Relaxed point defects in SrLu2O4 (Cmcm)

Each is one defect in a periodic cell, named by the atoms that it adds and removes. Nearby atoms may have rearranged, and its site needn't be the most stable one. Unless it was free, the lattice is the bulk crystal's, which may come from another functional.

One O vacancy (Lu20O39Sr10, charge +2), loosely relaxed in r2SCAN:
69
Lattice="-8.2387 -5.4534 0 8.2387 -5.4534 0 0 0 10.968" pbc="T T T"
O -1.616 -5.464 0.024
O 1.618 -5.462 0.029
O -4.943 -5.44 0.02
O 4.945 -5.44 0.021
Lu 0.002 -6.999 0.53
Lu -3.295 -6.902 0.796
Lu 3.297 -6.902 0.796
Lu -1.637 -1.441 0.772
Lu 1.64 -1.439 0.771
O -1.605 -8.302 1.187
O 1.607 -8.303 1.185
O -3.291 -2.878 1.2
O 0.001 -2.905 1.197
O 3.292 -2.878 1.2
Sr 0.003 -9.678 2.739
O -6.581 -6.034 2.74
O -3.188 -5.977 2.738
O 3.192 -5.977 2.739
O 6.585 -6.035 2.741
Sr -4.953 -4.243 2.741
Sr 4.956 -4.244 2.741
Sr -1.708 -4.077 2.747
Sr 1.71 -4.079 2.744
O -1.603 -8.301 4.296
O 1.605 -8.302 4.296
O -3.292 -2.875 4.281
O 0.001 -2.9 4.285
O 3.295 -2.875 4.28
Lu -3.293 -6.9 4.681
Lu 3.295 -6.9 4.682
Lu -1.638 -1.438 4.712
Lu 1.642 -1.439 4.71
Lu 0.002 -6.988 4.939
O 0.001 -10.899 5.486
O -1.616 -5.458 5.452
O 1.62 -5.459 5.454
O -4.942 -5.44 5.459
O 4.944 -5.439 5.46
Lu -1.684 -9.489 6.284
Lu 1.686 -9.49 6.283
Lu -3.29 -3.989 6.272
Lu 0.001 -3.985 6.283
Lu 3.292 -3.989 6.273
O -3.292 -8.021 6.65
O 0.001 -8.032 6.715
O 3.294 -8.022 6.65
O -1.648 -2.568 6.666
O 1.651 -2.567 6.665
Sr -4.941 -6.704 8.224
Sr -1.68 -6.687 8.232
Sr 1.682 -6.688 8.229
Sr 4.943 -6.706 8.226
O -6.582 -4.901 8.225
O -3.301 -4.887 8.224
O 0.002 -4.924 8.222
O 3.303 -4.888 8.224
O 6.582 -4.902 8.225
Sr 0.001 -1.234 8.224
O 0.002 -8.037 9.726
O -3.295 -8.026 9.798
O 3.297 -8.025 9.798
O -1.646 -2.569 9.784
O 1.651 -2.569 9.784
Lu -1.682 -9.488 10.167
Lu 1.684 -9.488 10.166
Lu -3.287 -3.993 10.176
Lu 0.002 -3.989 10.163
Lu 3.291 -3.992 10.176
O 0 -10.902 10.96

One O vacancy (Lu20O39Sr10, charge +1, atomic moments summing to 0.3 μB), relaxed in r2SCAN:
69
Lattice="-8.2387 -5.4534 0 8.2387 -5.4534 0 0 0 10.968" pbc="T T T"
O -1.631 -5.461 0.008
O 1.634 -5.46 0.01
O -4.945 -5.446 0.009
O 4.947 -5.446 0.009
Lu 0.001 -6.951 0.658
Lu -3.296 -6.902 0.793
Lu 3.298 -6.901 0.793
Lu -1.643 -1.447 0.784
Lu 1.645 -1.446 0.784
O -1.627 -8.317 1.183
O 1.628 -8.317 1.182
O -3.293 -2.881 1.192
O 0.001 -2.892 1.191
O 3.295 -2.881 1.192
Sr 0.002 -9.672 2.74
O -6.584 -6.016 2.74
O -3.246 -5.989 2.74
O 3.249 -5.989 2.74
O 6.588 -6.016 2.74
Sr -4.949 -4.224 2.74
Sr 4.952 -4.225 2.74
Sr -1.676 -4.147 2.742
Sr 1.679 -4.147 2.74
O -1.626 -8.317 4.298
O 1.629 -8.318 4.298
O -3.293 -2.88 4.289
O 0.001 -2.891 4.29
O 3.295 -2.88 4.289
Lu -3.295 -6.901 4.688
Lu 3.298 -6.901 4.688
Lu -1.643 -1.446 4.697
Lu 1.646 -1.446 4.697
Lu 0.001 -6.951 4.823
O 0.001 -10.904 5.485
O -1.631 -5.459 5.47
O 1.634 -5.46 5.471
O -4.944 -5.446 5.472
O 4.947 -5.446 5.471
Lu -1.663 -9.471 6.273
Lu 1.666 -9.472 6.273
Lu -3.291 -3.997 6.272
Lu 0.001 -3.991 6.279
Lu 3.293 -3.997 6.272
O -3.294 -8.024 6.658
O 0.001 -8.017 6.675
O 3.297 -8.024 6.658
O -1.648 -2.569 6.665
O 1.65 -2.568 6.665
Sr -4.943 -6.697 8.224
Sr -1.663 -6.684 8.225
Sr 1.665 -6.685 8.224
Sr 4.945 -6.697 8.225
O -6.589 -4.892 8.224
O -3.299 -4.892 8.224
O 0.001 -4.907 8.224
O 3.301 -4.893 8.225
O 6.591 -4.892 8.224
Sr 0.001 -1.236 8.225
O -3.294 -8.025 9.79
O 0.002 -8.017 9.773
O 3.297 -8.024 9.79
O -1.647 -2.569 9.784
O 1.651 -2.569 9.784
Lu -1.663 -9.472 10.175
Lu 1.666 -9.472 10.175
Lu -3.291 -3.997 10.177
Lu 0.001 -3.992 10.17
Lu 3.293 -3.997 10.177
O 0.001 -10.905 10.963

One Sr vacancy (Lu20O40Sr9, charge -2), loosely relaxed in r2SCAN:
69
Lattice="-8.2387 -5.4534 0 8.2387 -5.4534 0 0 0 10.968" pbc="T T T"
Lu -3.334 -6.879 0.792
Lu 3.337 -6.876 0.793
Lu -1.615 -1.45 0.775
Lu 1.62 -1.45 0.775
Lu 0.002 -6.995 0.879
O -1.721 -8.278 1.127
O 1.725 -8.278 1.127
O -3.297 -2.884 1.153
O 0.001 -2.904 1.156
O 3.297 -2.883 1.153
O -6.527 -6.191 2.739
O 6.529 -6.192 2.74
O -3.339 -5.957 2.737
O 3.343 -5.957 2.739
O 0.001 -5.94 2.738
Sr -5.207 -4.232 2.739
Sr -1.703 -4.166 2.739
Sr 1.704 -4.168 2.737
Sr 5.21 -4.232 2.737
O 1.725 -8.277 4.349
O -3.296 -2.883 4.324
O 0.002 -2.902 4.32
O 3.298 -2.884 4.324
O -1.723 -8.277 4.35
Lu 0.001 -6.993 4.599
Lu -3.335 -6.875 4.685
Lu 3.337 -6.875 4.686
Lu -1.618 -1.451 4.704
Lu 1.623 -1.451 4.703
O -1.659 -5.453 5.481
O 1.663 -5.45 5.483
O -4.978 -5.44 5.505
O 4.981 -5.438 5.502
O 0 -0.056 5.629
Lu -1.641 -9.443 6.26
Lu 1.644 -9.442 6.258
Lu -3.295 -3.993 6.272
Lu 0.001 -4.044 6.262
Lu 3.298 -3.994 6.273
O -3.312 -8.007 6.687
O 0.001 -8.014 6.652
O 3.316 -8.007 6.688
O -1.644 -2.599 6.689
O 1.646 -2.599 6.688
Sr -4.956 -6.688 8.221
Sr -1.653 -6.702 8.222
Sr 1.654 -6.703 8.221
Sr 4.958 -6.687 8.221
O -6.571 -4.865 8.221
O -3.298 -4.914 8.222
O 0.001 -4.93 8.222
O 3.299 -4.914 8.223
O 6.573 -4.865 8.222
Sr 0.001 -1.214 8.217
O -3.315 -8.008 9.756
O 0.001 -8.015 9.791
O 3.318 -8.007 9.756
O -1.643 -2.598 9.756
O 1.645 -2.598 9.756
Lu -1.645 -9.44 10.184
Lu 1.644 -9.44 10.184
Lu -3.295 -3.995 10.173
Lu 0 -4.046 10.184
Lu 3.295 -3.995 10.174
O 0 -0.059 10.807
O -4.978 -5.445 10.936
O 4.981 -5.444 10.936
O -1.661 -5.452 10.964
O 1.662 -5.451 10.963

One Lu vacancy (Lu19O40Sr10, charge -3), relaxed in r2SCAN:
69
Lattice="-8.2387 -5.4534 0 8.2387 -5.4534 0 0 0 10.968" pbc="T T T"
Lu -3.102 -6.926 0.779
Lu 3.105 -6.925 0.78
Lu -1.695 -1.437 0.768
Lu 1.698 -1.437 0.768
O -1.846 -8.583 1.191
O 1.848 -8.582 1.191
O 0.001 -2.879 1.191
O -3.323 -2.849 1.178
O 3.326 -2.849 1.178
Sr 0.002 -9.443 2.519
O -6.616 -5.992 2.74
O 6.619 -5.992 2.74
Sr -1.632 -4.24 2.677
Sr 1.635 -4.241 2.677
O -3.275 -6.032 2.752
O 3.279 -6.032 2.753
Sr -4.921 -4.239 2.751
Sr 4.924 -4.239 2.752
O 0.002 -5.865 2.942
O -1.654 -8.328 4.312
O 1.656 -8.328 4.312
O -3.286 -2.867 4.306
O 0.002 -2.865 4.31
O 3.288 -2.867 4.306
Lu -3.287 -6.908 4.697
Lu 0.001 -6.896 4.699
Lu 3.289 -6.908 4.698
Lu -1.633 -1.434 4.671
Lu 1.636 -1.433 4.672
O -4.94 -5.442 5.459
O 4.943 -5.442 5.459
O 0.001 -0.016 5.526
O -1.669 -5.467 5.57
O 1.67 -5.466 5.569
Lu -1.637 -9.46 6.29
Lu 1.639 -9.46 6.29
Lu -3.294 -3.996 6.278
Lu 0.001 -3.998 6.283
Lu 3.296 -3.996 6.277
O -3.29 -8.025 6.674
O 0.001 -8.049 6.684
O 3.292 -8.024 6.674
O -1.648 -2.573 6.668
O 1.65 -2.573 6.669
O -6.579 -4.95 8.2
O -3.322 -4.874 8.212
O 3.323 -4.874 8.211
O 6.58 -4.95 8.2
Sr -4.935 -6.691 8.283
Sr -1.633 -6.663 8.263
Sr 1.634 -6.663 8.264
Sr 4.936 -6.692 8.284
O 0.001 -4.859 8.253
Sr 0.001 -1.297 8.293
O 0.001 -8.124 9.606
O -3.237 -7.978 9.74
O 3.239 -7.979 9.741
O -1.645 -2.575 9.793
O 1.649 -2.575 9.793
Lu -1.6 -9.419 10.169
Lu 1.602 -9.419 10.17
Lu -3.34 -3.985 10.193
Lu 3.342 -3.986 10.193
Lu 0.001 -4.154 10.317
O -4.936 -5.508 10.89
O 4.937 -5.51 10.889
O -1.801 -5.329 10.926
O 1.803 -5.329 10.925
O 0.001 -0.009 10.936

One Lu vacancy (Lu19O40Sr10, charge -2, atomic moments summing to 0.9 μB), loosely relaxed in r2SCAN:
69
Lattice="-8.2387 -5.4534 0 8.2387 -5.4534 0 0 0 10.968" pbc="T T T"
Lu -3.116 -6.92 0.776
Lu 3.122 -6.92 0.777
Lu -1.686 -1.449 0.776
Lu 1.691 -1.443 0.773
O -1.818 -8.562 1.176
O 1.825 -8.564 1.178
O -3.323 -2.853 1.18
O 0.002 -2.891 1.199
O 3.327 -2.85 1.179
Sr 0.003 -9.456 2.541
O -6.614 -5.989 2.738
O 6.618 -5.987 2.738
Sr -4.926 -4.238 2.745
Sr -1.641 -4.234 2.678
Sr 1.646 -4.227 2.678
Sr 4.93 -4.236 2.742
O -3.269 -6.028 2.75
O 3.274 -6.026 2.751
O 0.012 -5.928 2.955
O -1.639 -8.32 4.328
O 1.641 -8.321 4.329
O -3.287 -2.87 4.298
O 0.001 -2.881 4.304
O 3.287 -2.871 4.3
Lu -3.298 -6.906 4.696
Lu -0.003 -6.899 4.749
Lu 3.294 -6.907 4.695
Lu -1.63 -1.44 4.664
Lu 1.629 -1.438 4.665
O -4.944 -5.44 5.459
O 4.948 -5.439 5.461
O 0 -0.011 5.526
O -1.657 -5.469 5.555
O 1.662 -5.47 5.568
Lu -1.654 -9.476 6.283
Lu 1.656 -9.475 6.285
Lu -3.291 -3.987 6.273
Lu 0.002 -3.986 6.293
Lu 3.293 -3.989 6.275
O -3.288 -8.022 6.669
O 0.003 -8.026 6.712
O 3.293 -8.024 6.67
O -1.648 -2.569 6.665
O 1.65 -2.569 6.666
O -6.587 -4.937 8.207
O -3.33 -4.868 8.207
O 3.333 -4.867 8.21
O 6.59 -4.934 8.205
Sr -4.943 -6.692 8.28
Sr 4.944 -6.692 8.28
Sr -1.666 -6.643 8.258
Sr 1.667 -6.639 8.254
O -0.001 -4.871 8.252
Sr 0 -1.299 8.291
O -0.002 -8.137 9.559
O -3.239 -7.983 9.745
O 3.238 -7.983 9.744
O -1.643 -2.575 9.793
O 1.644 -2.575 9.794
Lu -1.644 -9.455 10.179
Lu 1.638 -9.449 10.179
Lu -3.328 -3.982 10.189
Lu 3.326 -3.981 10.191
Lu 0 -4.148 10.308
O -4.943 -5.502 10.89
O 4.946 -5.501 10.889
O -1.794 -5.338 10.929
O 1.796 -5.337 10.933
O -0.002 -0.001 10.936

One interstitial Sr atom (Lu20O40Sr11, charge +2), loosely relaxed in r2SCAN:
71
Lattice="-8.2387 -5.4534 0 8.2387 -5.4534 0 0 0 10.968" pbc="T T T"
O 1.458 -5.701 0.004
O 5.13 -5.699 0.015
O -1.662 -5.509 0.025
O 0.011 -0.054 0.03
Lu 3.297 -7.112 0.868
Lu -0.059 -6.98 0.865
Lu -3.304 -6.911 0.87
Lu -1.587 -1.531 0.865
Lu 1.656 -1.454 0.868
O -1.745 -8.422 1.232
O 0.101 -2.969 1.228
O 1.635 -8.431 1.286
O -3.284 -2.979 1.286
O 3.295 -2.702 1.521
O 3.294 -5.946 2.68
Sr -0.013 -9.689 2.801
O -0.05 -6.052 2.788
O 6.641 -6.055 2.789
O -6.617 -6.011 2.83
O -3.268 -6.01 2.83
Sr -4.944 -4.314 2.803
Sr -1.634 -4.232 2.804
Sr 1.568 -4.233 2.86
Sr 5.021 -4.233 2.859
O 1.618 -8.344 4.291
O -3.269 -2.89 4.29
O 3.296 -2.843 4.308
O -1.71 -8.335 4.401
O 0.062 -2.881 4.403
Lu 3.294 -7.005 4.597
Lu -0.05 -6.906 4.724
Lu -1.599 -1.455 4.725
Lu -3.3 -6.886 4.765
Lu 1.652 -1.431 4.765
O 1.613 -5.457 5.341
O 4.977 -5.457 5.341
O -0.002 -10.893 5.536
O -1.648 -5.438 5.531
O -4.944 -5.439 5.622
Lu 3.292 -4.223 5.886
Lu 1.588 -9.372 6.244
Lu -3.238 -3.92 6.242
Lu 0.013 -4.022 6.349
Lu -1.665 -9.472 6.351
O 3.295 -8.015 6.625
O -0.06 -8.003 6.706
O -1.59 -2.551 6.708
O -3.46 -8.1 6.813
O 1.813 -2.651 6.808
O 3.294 -5.102 8.033
Sr -4.955 -5.984 8.177
O -3.132 -4.699 8.25
Sr 1.627 -6.822 8.339
Sr 4.961 -6.823 8.339
Sr -1.635 -6.686 8.323
O 0.072 -4.947 8.261
O 6.514 -4.947 8.262
O -6.765 -4.693 8.252
Sr -0.013 -1.234 8.322
Lu 3.301 -3.164 8.424
O -3.365 -8.064 9.808
O 1.721 -2.607 9.806
O -0.074 -8.09 9.865
O 3.295 -8.099 9.861
O -1.577 -2.637 9.863
Lu -1.688 -9.541 10.232
Lu 0.04 -4.087 10.229
Lu 1.576 -9.464 10.297
Lu -3.226 -4.012 10.295
O -4.944 -5.477 10.933
Sr 3.292 -4.306 10.934

One interstitial Lu atom (Lu21O40Sr10, charge +3), loosely relaxed in r2SCAN:
71
Lattice="-8.2387 -5.4534 0 8.2387 -5.4534 0 0 0 10.968" pbc="T T T"
O 1.656 -5.423 0.006
O 4.934 -5.423 0.005
Lu -3.121 -6.854 0.495
Lu 1.473 -1.4 0.495
Lu 3.295 -6.854 0.735
Lu 0.045 -6.917 0.768
Lu -1.693 -1.464 0.767
O -1.653 -8.316 1.137
O 0.004 -2.861 1.136
O 3.294 -2.859 1.117
O 1.659 -8.325 1.161
O -3.308 -2.871 1.16
Sr -0.004 -9.629 2.725
Lu -4.942 -7.085 2.724
O -6.631 -6.005 2.728
O -3.255 -6.003 2.729
O -0.052 -6.034 2.725
O 3.296 -6.031 2.725
O 6.644 -6.033 2.724
Sr 1.558 -4.331 2.721
Sr 5.034 -4.328 2.722
Sr -1.642 -4.176 2.724
Sr -4.942 -3.955 2.718
O -1.652 -8.321 4.312
O 1.661 -8.331 4.286
O -3.308 -2.877 4.286
O 0.002 -2.867 4.312
O 3.293 -2.869 4.324
Lu 0.047 -6.922 4.68
Lu 3.295 -6.861 4.713
Lu -1.694 -1.466 4.681
Lu -3.119 -6.856 4.95
Lu 1.47 -1.403 4.951
O 1.654 -5.432 5.449
O 4.935 -5.432 5.448
O -4.943 -5.487 5.468
O -1.612 -5.446 5.531
O 8.202 -5.445 5.531
Lu -1.633 -9.469 6.281
Lu 1.66 -9.403 6.29
Lu -0.015 -4.014 6.281
Lu 3.295 -4.021 6.297
Lu -3.309 -3.948 6.29
O -3.296 -8.031 6.7
O 0.003 -8.017 6.653
O 3.294 -7.999 6.664
O -1.653 -2.563 6.653
O 1.648 -2.578 6.7
Sr -4.944 -6.66 8.198
Sr -1.608 -6.678 8.207
Sr 1.643 -6.683 8.204
Sr 4.946 -6.682 8.203
O -6.598 -4.896 8.21
O -3.291 -4.896 8.21
O 0.019 -4.898 8.209
O 3.294 -4.913 8.208
O 6.569 -4.897 8.21
Sr -0.041 -1.223 8.204
O -3.297 -8.024 9.711
O 1.647 -2.571 9.71
O 0.004 -8.013 9.762
O 3.296 -7.993 9.751
O -1.652 -2.559 9.761
Lu -1.633 -9.463 10.136
Lu 1.661 -9.397 10.128
Lu -0.016 -4.01 10.135
Lu 3.294 -4.013 10.114
Lu -3.308 -3.943 10.127
O -1.612 -5.439 10.89
O 8.202 -5.439 10.889
O -4.943 -5.478 10.96

O in place of one Sr atom (Lu20O41Sr9, charge -4), relaxed in r2SCAN:
70
Lattice="-8.2387 -5.4534 0 8.2387 -5.4534 0 0 0 10.968" pbc="T T T"
Lu -1.607 -1.457 0.735
Lu -3.393 -6.818 0.759
Lu 3.368 -6.814 0.768
Lu 1.583 -1.445 0.752
O -1.94 -8.287 0.96
O 1.91 -8.295 1.013
O -3.278 -2.855 1.125
O -0.004 -2.917 1.144
O 3.251 -2.839 1.116
Lu -0.018 -7.323 1.164
O -0.087 -8.645 2.732
O -6.534 -6.252 2.738
O 6.563 -6.298 2.734
O -3.37 -5.941 2.738
O 3.396 -5.935 2.739
O 0.013 -5.841 2.74
Sr -5.347 -4.209 2.734
Sr -1.724 -4.15 2.733
Sr 1.762 -4.152 2.737
Sr 5.497 -4.196 2.73
Lu -0.014 -7.334 4.303
O -3.275 -2.856 4.348
O -0.002 -2.919 4.33
O 3.252 -2.84 4.359
O -1.941 -8.291 4.51
O 1.912 -8.301 4.457
Lu -3.394 -6.817 4.716
Lu 3.367 -6.818 4.709
Lu -1.607 -1.459 4.732
Lu 1.585 -1.445 4.724
O -1.762 -5.406 5.508
O 1.754 -5.405 5.5
O 5.016 -5.454 5.557
O -5.026 -5.443 5.558
O -0.013 -0.037 5.634
Lu -0.002 -4.148 6.194
Lu -1.668 -9.431 6.315
Lu 1.652 -9.421 6.296
Lu -3.298 -3.963 6.281
Lu 3.286 -3.962 6.282
O -0.006 -8.027 6.622
O 3.331 -7.975 6.747
O -1.625 -2.615 6.696
O 1.611 -2.61 6.696
O -3.357 -7.974 6.761
Sr -4.977 -6.669 8.218
Sr -1.675 -6.675 8.212
Sr 1.654 -6.681 8.219
Sr 4.952 -6.678 8.218
O -6.601 -4.889 8.222
O -3.321 -4.901 8.223
O -0.006 -4.927 8.223
O 3.302 -4.907 8.222
O 6.579 -4.915 8.222
Sr -0.004 -1.297 8.218
O -3.358 -7.969 9.677
O 3.334 -7.975 9.695
O -1.626 -2.616 9.744
O 1.612 -2.609 9.746
O -0.007 -8.025 9.816
Lu -1.671 -9.428 10.128
Lu 1.649 -9.421 10.146
Lu -0.004 -4.145 10.25
Lu -3.3 -3.963 10.163
Lu 3.287 -3.959 10.161
O -0.012 -0.039 10.802
O 5.016 -5.454 10.881
O -5.027 -5.439 10.892
O -1.758 -5.404 10.945
O 1.752 -5.405 10.94

O in place of one Sr atom (Lu20O41Sr9, charge -1, atomic moments summing to 0.9 μB), loosely relaxed in r2SCAN:
70
Lattice="-8.2387 -5.4534 0 8.2387 -5.4534 0 0 0 10.968" pbc="T T T"
O 1.685 -5.419 -0.001
Lu -1.575 -1.442 0.621
Lu 1.647 -1.434 0.72
Lu 3.355 -6.86 0.786
Lu -3.299 -6.841 0.783
Lu 0.024 -6.974 0.89
O -1.704 -8.253 1.138
O 1.745 -8.256 1.138
O -3.273 -2.863 1.124
O 0.009 -2.853 1.148
O 3.317 -2.846 1.164
O 6.157 -6.522 2.741
O -6.546 -6.19 2.737
O -3.352 -5.931 2.739
O 0.014 -5.904 2.74
O 3.395 -5.921 2.74
O 7.33 -5.662 2.725
Sr -5.186 -4.188 2.738
Sr -1.699 -4.128 2.74
Sr 1.709 -4.144 2.739
Sr 5.174 -4.129 2.739
O -1.704 -8.254 4.341
O 1.745 -8.256 4.34
O 0.009 -2.852 4.331
O 3.319 -2.847 4.314
O -3.27 -2.86 4.355
Lu 0.023 -6.975 4.591
Lu 3.355 -6.86 4.694
Lu -3.299 -6.841 4.695
Lu 1.647 -1.434 4.755
Lu -1.576 -1.441 4.861
O -4.961 -5.418 5.502
O -1.639 -5.421 5.491
O 1.685 -5.42 5.479
O 5.021 -5.416 5.5
O 0.035 -0.046 5.694
Lu -1.622 -9.391 6.272
Lu 1.667 -9.406 6.268
Lu -3.286 -3.98 6.28
Lu 0.034 -4.043 6.263
Lu 3.325 -3.969 6.271
O -3.295 -7.977 6.687
O 0.024 -7.98 6.65
O 3.34 -7.973 6.689
O -1.621 -2.567 6.706
O 1.672 -2.58 6.688
Sr -4.929 -6.666 8.222
Sr -1.634 -6.674 8.224
Sr 1.68 -6.681 8.223
Sr 4.967 -6.652 8.223
O -3.275 -4.893 8.223
O 0.023 -4.903 8.223
O 3.318 -4.879 8.224
O -6.527 -4.827 8.223
O 6.584 -4.834 8.223
Sr 0.04 -1.165 8.224
O -1.621 -2.567 9.741
O -3.295 -7.977 9.76
O 0.024 -7.979 9.797
O 3.34 -7.972 9.756
O 1.673 -2.581 9.756
Lu -1.622 -9.392 10.175
Lu 1.666 -9.405 10.178
Lu -3.286 -3.978 10.166
Lu 0.034 -4.041 10.183
Lu 3.326 -3.97 10.176
O 0.035 -0.047 10.747
O -4.963 -5.417 10.945
O 5.021 -5.417 10.949
O -1.64 -5.422 10.955

O in place of one Sr atom (Lu20O41Sr9, charge -3, atomic moments summing to 0.9 μB), loosely relaxed in r2SCAN:
70
Lattice="-8.2387 -5.4534 0 8.2387 -5.4534 0 0 0 10.968" pbc="T T T"
Lu -3.368 -6.842 0.772
Lu 3.355 -6.843 0.771
Lu -1.612 -1.446 0.755
Lu 1.598 -1.445 0.757
O -1.864 -8.299 1.07
O 1.849 -8.299 1.073
Lu -0.006 -7.183 1.058
O -3.284 -2.866 1.132
O -0.006 -2.902 1.149
O 3.271 -2.864 1.131
O -0.009 -8.586 2.734
O -6.518 -6.232 2.738
O 6.511 -6.235 2.737
O 3.342 -5.95 2.736
O -3.35 -5.949 2.737
O -0.004 -5.827 2.737
Sr -5.239 -4.231 2.735
Sr 5.235 -4.233 2.736
Sr -1.724 -4.138 2.736
Sr 1.716 -4.14 2.737
O -3.284 -2.867 4.341
O -0.005 -2.904 4.326
O 3.272 -2.865 4.341
O -1.862 -8.3 4.4
O 1.852 -8.3 4.4
Lu -0.005 -7.187 4.412
Lu -3.367 -6.843 4.702
Lu 3.356 -6.842 4.702
Lu -1.612 -1.447 4.718
Lu 1.6 -1.447 4.718
O -5.005 -5.446 5.532
O -1.725 -5.433 5.49
O 1.715 -5.432 5.488
O 4.995 -5.445 5.528
O -0.005 -0.045 5.629
Lu -0.005 -4.119 6.215
Lu -1.663 -9.437 6.279
Lu 1.653 -9.436 6.279
Lu -3.292 -3.979 6.276
Lu 3.282 -3.979 6.276
O -0.005 -8.022 6.609
O -3.334 -7.993 6.72
O 3.323 -7.993 6.72
O -1.633 -2.61 6.69
O 1.623 -2.61 6.69
Sr -4.968 -6.682 8.219
Sr -1.667 -6.695 8.219
Sr 1.654 -6.695 8.22
Sr 4.956 -6.684 8.221
O -6.589 -4.88 8.22
O -3.311 -4.914 8.221
O -0.006 -4.933 8.222
O 3.299 -4.915 8.22
O 6.576 -4.881 8.219
Sr -0.006 -1.271 8.221
O -3.335 -7.992 9.719
O 3.322 -7.993 9.72
O -0.006 -8.021 9.83
O -1.634 -2.611 9.751
O 1.623 -2.609 9.751
Lu -1.665 -9.435 10.16
Lu 1.651 -9.437 10.162
Lu -0.005 -4.117 10.23
Lu -3.294 -3.978 10.165
Lu 3.282 -3.977 10.163
O -0.007 -0.044 10.811
O -5.006 -5.444 10.912
O 4.994 -5.445 10.912
O -1.724 -5.431 10.954
O 1.715 -5.431 10.952

O in place of one Lu atom (Lu19O41Sr10, charge +1), loosely relaxed in r2SCAN:
70
Lattice="-8.2387 -5.4534 0 8.2387 -5.4534 0 0 0 10.968" pbc="T T T"
O 0.002 -10.848 0.018
O 1.81 -5.274 0.036
O 5.019 -5.333 0.064
Lu -3.265 -6.735 0.726
Lu 3.143 -6.88 0.788
Lu -1.671 -1.384 0.754
Lu 1.66 -1.424 0.751
O 1.887 -8.567 1.2
O 0.001 -2.867 1.181
O -3.306 -2.803 1.16
O 3.342 -2.808 1.187
O -1.51 -8.085 1.352
O -0.278 -7.245 1.481
O -0.283 -6.337 2.577
Sr -1.688 -4.164 2.616
Sr 1.638 -4.206 2.635
Sr 0.084 -9.629 2.681
O -6.58 -6.038 2.733
O -3.27 -5.998 2.742
O 6.611 -5.97 2.728
Sr 4.929 -4.218 2.731
O 3.242 -5.99 2.754
Sr -4.916 -4.236 2.791
O -1.651 -8.354 4.306
O 1.634 -8.326 4.304
O -3.286 -2.866 4.263
O -0.006 -2.919 4.255
O 3.292 -2.898 4.271
Lu -3.299 -6.91 4.679
Lu 3.297 -6.901 4.689
Lu 1.641 -1.469 4.674
Lu -1.63 -1.447 4.66
Lu -0.012 -6.974 4.797
O 1.612 -5.469 5.447
O -4.943 -5.453 5.453
O -1.626 -5.472 5.464
O 4.943 -5.458 5.478
O 0.009 -0.006 5.465
Lu -3.287 -3.998 6.23
Lu -1.655 -9.476 6.266
Lu 1.666 -9.485 6.29
Lu 0 -4.006 6.262
Lu 3.293 -3.986 6.258
O 3.3 -8.026 6.646
O -1.645 -2.569 6.628
O 1.647 -2.579 6.643
O -3.292 -8.027 6.656
O -0.004 -8.031 6.657
Sr -4.927 -6.678 8.238
Sr 4.941 -6.67 8.175
O -6.58 -4.929 8.216
O 6.603 -4.908 8.219
O -3.312 -4.844 8.188
O 0.002 -4.85 8.246
O 3.33 -4.845 8.218
Sr 1.65 -6.65 8.255
Sr -1.641 -6.641 8.264
Sr 0.013 -1.304 8.252
O 0.021 -8.096 9.606
O -3.197 -7.96 9.831
O 3.245 -7.919 9.76
O 1.651 -2.554 9.791
O -1.646 -2.507 9.773
Lu -1.581 -9.421 10.095
Lu -3.314 -3.891 10.128
Lu 1.626 -9.399 10.163
Lu 3.342 -3.952 10.193
Lu 0.006 -4.126 10.29
O -4.933 -5.451 10.91
O -1.834 -5.238 10.949

O in place of one Lu atom (Lu19O41Sr10, charge -1), loosely relaxed in r2SCAN:
70
Lattice="-8.2387 -5.4534 0 8.2387 -5.4534 0 0 0 10.968" pbc="T T T"
O 0.013 -10.861 0.013
O 1.807 -5.286 0.04
O 5.024 -5.345 0.061
Lu -3.241 -6.758 0.728
Lu -1.678 -1.399 0.75
Lu 1.678 -1.425 0.741
Lu 3.125 -6.93 0.798
O 1.925 -8.612 1.198
O 0.009 -2.878 1.177
O -3.293 -2.813 1.168
O 3.342 -2.828 1.189
O -1.61 -8.191 1.351
O -0.315 -7.294 1.575
Sr 0.098 -9.601 2.623
O -0.335 -6.302 2.634
Sr -1.691 -4.168 2.607
Sr 1.64 -4.214 2.614
O -6.576 -6.041 2.735
O -3.273 -6.003 2.746
O 6.62 -5.97 2.731
Sr 4.935 -4.228 2.729
O 3.235 -5.992 2.762
Sr -4.915 -4.242 2.783
O -1.656 -8.365 4.317
O 1.643 -8.329 4.307
O -3.284 -2.867 4.268
O -0.002 -2.928 4.252
O 3.292 -2.905 4.274
Lu -3.295 -6.923 4.676
Lu 3.295 -6.906 4.692
Lu -1.624 -1.452 4.653
Lu 1.641 -1.476 4.666
Lu -0.01 -6.98 4.79
O -4.941 -5.461 5.45
O -1.626 -5.478 5.472
O 1.611 -5.475 5.459
O 4.946 -5.466 5.481
O 0.009 -0.029 5.496
Lu -3.289 -4.002 6.241
Lu -1.654 -9.482 6.277
Lu 1.658 -9.493 6.291
Lu -0.003 -4.004 6.272
Lu 3.292 -3.995 6.271
O 3.299 -8.037 6.649
O -1.645 -2.576 6.632
O 1.648 -2.588 6.648
O -3.296 -8.035 6.666
O -0.005 -8.05 6.655
Sr 4.946 -6.681 8.197
O -6.571 -4.943 8.205
O -3.3 -4.863 8.181
O 0.009 -4.874 8.236
O 3.328 -4.872 8.214
O 6.599 -4.917 8.229
Sr -4.923 -6.682 8.269
Sr -1.633 -6.658 8.273
Sr 1.648 -6.672 8.261
Sr 0.017 -1.301 8.26
O 0.028 -8.102 9.607
O 3.264 -7.918 9.738
O -3.196 -7.975 9.811
O 1.659 -2.567 9.782
O -1.632 -2.519 9.762
Lu -1.558 -9.404 10.118
Lu -3.309 -3.903 10.13
Lu 1.638 -9.399 10.171
Lu 3.348 -3.975 10.199
Lu 0.011 -4.134 10.282
O -4.917 -5.496 10.863
O -1.824 -5.251 10.943
